Relaxed point defects in Ag6SiSO8 (I41/amd)

Each is one defect in a periodic cell, named by the atoms that it adds and removes. Nearby atoms may have rearranged, and its site needn't be the most stable one. Unless it was free, the lattice is the bulk crystal's, which may come from another functional.

One interstitial Lu atom (Ag24LuO32S4Si4, charge +3), loosely relaxed in r2SCAN:
65
Lattice="-6.9337 -6.9337 0 6.9337 -6.9337 0 3.4669 -3.4669 9.0276" pbc="T T T"
Ag -1.593 -10.425 0.015
Lu 3.469 -8.737 0.793
O 3.465 -4.782 1.008
O 5.662 -8.684 1.145
O 1.282 -8.688 1.16
O -1.428 -8.667 1.304
O -3.454 -6.084 1.28
O 1.44 -1.772 1.3
O 3.497 -10.65 1.734
Ag 0.007 -12.136 2.014
O 3.448 -6.959 2.003
Ag -0.007 -5.199 1.992
Si -0.043 -8.674 2.192
Si 0.051 -1.738 2.181
S 3.453 -5.457 2.305
S 3.492 -12.024 2.359
Ag -3.466 -8.622 2.479
O -0.015 -10.035 3.093
O -0.001 -7.308 3.095
O 6.953 -7.297 3.061
O 2.235 -5.174 3.072
O 4.657 -5.187 3.092
O -0.003 -3.088 3.106
O 2.283 -12.118 3.184
O -2.221 -5.199 3.17
Ag 3.455 -8.56 3.657
Ag -1.774 -10.092 4.427
Ag 1.743 -3.135 4.433
Ag 1.735 -14.164 4.455
Ag -1.712 -7.251 4.464
Ag 1.525 -10.194 4.613
Ag 5.423 -10.16 4.615
Ag 1.441 -7.082 4.687
Ag 5.473 -7.092 4.68
O 3.511 -9.954 5.694
O 3.496 -14.242 5.759
O -3.493 -10.042 5.773
O 3.38 -7.237 5.812
O -1.176 -12.077 5.908
O 1.24 -12.131 5.959
O 1.136 -5.087 6.049
O 5.651 -12.101 6.134
Ag -0.067 -8.695 6.487
Ag 6.991 -8.652 6.511
Si -3.473 -8.67 6.674
Si 3.458 -8.631 6.683
S 0.013 -12.106 6.792
S 6.892 -12.095 6.899
Ag 3.377 -12.14 7.009
Ag 3.549 -5.167 6.996
O 2.108 -15.557 7.62
O -0.014 -13.318 7.635
O 0.001 -10.895 7.636
O 2.102 -8.759 7.614
O -2.128 -8.712 7.633
O 4.835 -8.6 7.588
O 0.016 -6.373 7.799
O 6.899 -10.955 7.894
Ag 4.611 -14.012 8.976
Ag -1.911 -10.402 9.026
Ag 1.929 -10.413 9.01
Ag 9.217 -10.266 8.976
Ag 4.656 -10.243 8.974
Ag 2.309 -7.095 8.954
Ag 5.04 -6.956 9.016

One interstitial Lu atom (Ag24LuO32S4Si4, charge +1), loosely relaxed in r2SCAN:
65
Lattice="-6.9337 -6.9337 0 6.9337 -6.9337 0 3.4669 -3.4669 9.0276" pbc="T T T"
Lu 3.463 -8.664 0.828
O -1.4 -8.684 1.234
O 1.336 -8.681 1.228
O 5.583 -8.641 1.254
O 1.389 -1.729 1.254
O 3.49 -10.773 1.431
O 3.435 -6.558 1.444
O -3.452 -6.249 1.401
O 3.453 -4.15 1.4
Ag 0 -5.188 1.949
Ag -0.001 -12.132 1.984
Si -0.05 -8.675 2.168
Si 0.04 -1.72 2.186
S 3.484 -12.008 2.291
S 3.451 -5.319 2.297
Ag -3.47 -8.669 2.465
O -0.056 -7.294 3.048
O 2.273 -11.996 3.12
O -0.054 -10.035 3.072
O 6.994 -7.286 3.084
O 2.246 -5.315 3.137
O 4.664 -5.331 3.121
O -2.243 -5.072 3.128
O 0.042 -3.094 3.08
Ag 3.46 -8.649 3.618
Ag 1.785 -14.153 4.416
Ag -1.776 -10.116 4.419
Ag -1.742 -7.244 4.412
Ag 1.742 -3.162 4.427
Ag 1.51 -10.182 4.643
Ag 5.441 -10.173 4.643
Ag 5.417 -7.167 4.637
Ag 1.463 -7.146 4.652
O 3.503 -14.23 5.751
O -3.498 -10.058 5.763
O 3.502 -10.052 5.783
O 3.421 -7.287 5.783
O 1.201 -12.163 5.918
O -1.209 -12.119 5.911
O 5.717 -12.149 6.089
O 1.189 -5.18 6.076
Ag 6.981 -8.667 6.446
Ag -0.049 -8.687 6.451
Si -3.46 -8.673 6.645
Si 3.46 -8.669 6.68
S -0.008 -12.15 6.773
S 6.925 -12.13 6.903
Ag 3.381 -12.126 7.038
Ag 3.546 -5.219 7.049
O 2.11 -15.559 7.57
O -0.015 -13.368 7.609
O -0.004 -10.952 7.634
O -2.095 -8.708 7.567
O 2.076 -8.72 7.579
O 4.839 -8.626 7.588
O 6.93 -10.95 7.842
O -0.003 -6.372 7.846
Ag 4.629 -14.023 8.984
Ag 1.915 -13.911 8.996
Ag -1.916 -10.359 9.009
Ag 1.924 -10.376 8.993
Ag 4.623 -10.265 8.979
Ag 9.247 -10.256 8.982
Ag 2.31 -7.059 8.969
Ag 5.004 -6.969 9.007

One interstitial Lu atom (Ag24LuO32S4Si4, charge +2, atomic moments summing to 0.8 μB), loosely relaxed in r2SCAN:
65
Lattice="-6.9337 -6.9337 0 6.9337 -6.9337 0 3.4669 -3.4669 9.0276" pbc="T T T"
Lu 3.464 -8.667 0.787
O 1.335 -8.68 1.221
O 5.593 -8.646 1.229
O -1.39 -8.671 1.252
O 1.388 -1.741 1.262
O -3.452 -6.223 1.367
O 3.454 -4.182 1.364
O 3.497 -10.741 1.472
O 3.43 -6.596 1.485
Ag -0.001 -12.131 2.006
Ag -0.001 -5.191 1.979
Si -0.038 -8.674 2.182
Si 0.033 -1.723 2.189
S 3.487 -12.009 2.288
S 3.448 -5.322 2.293
Ag -3.468 -8.67 2.461
O 2.274 -12.014 3.116
O -0.041 -10.031 3.092
O -0.033 -7.302 3.08
O 6.98 -7.291 3.089
O 2.242 -5.294 3.134
O 4.662 -5.317 3.118
O -2.24 -5.096 3.127
O 0.018 -3.087 3.098
Ag 3.467 -8.647 3.595
Ag 1.781 -14.152 4.42
Ag -1.781 -10.118 4.424
Ag -1.738 -7.248 4.424
Ag 1.734 -3.158 4.432
Ag 1.533 -10.196 4.627
Ag 5.424 -10.176 4.634
Ag 1.487 -7.148 4.637
Ag 5.409 -7.146 4.631
O 3.505 -14.234 5.755
O -3.506 -10.051 5.767
O 3.514 -10.043 5.773
O 3.409 -7.295 5.771
O 1.204 -12.157 5.915
O -1.209 -12.118 5.91
O 5.714 -12.145 6.074
O 1.191 -5.186 6.061
Ag -0.055 -8.698 6.456
Ag 6.983 -8.654 6.457
Si -3.465 -8.672 6.657
Si 3.458 -8.668 6.683
S -0.005 -12.144 6.77
S 6.923 -12.132 6.885
Ag 3.387 -12.138 7.021
Ag 3.538 -5.206 7.024
O 2.111 -15.552 7.594
O -0.01 -13.362 7.608
O -0.003 -10.942 7.628
O -2.107 -8.715 7.592
O 2.08 -8.732 7.588
O 4.829 -8.609 7.599
O 6.93 -10.95 7.825
O -0.007 -6.377 7.828
Ag 4.635 -14.026 8.992
Ag 1.924 -13.887 8.996
Ag -1.923 -10.383 9.004
Ag 1.932 -10.393 8.988
Ag 4.632 -10.252 8.985
Ag 9.236 -10.249 8.988
Ag 2.295 -7.079 8.977
Ag 4.996 -6.945 8.993
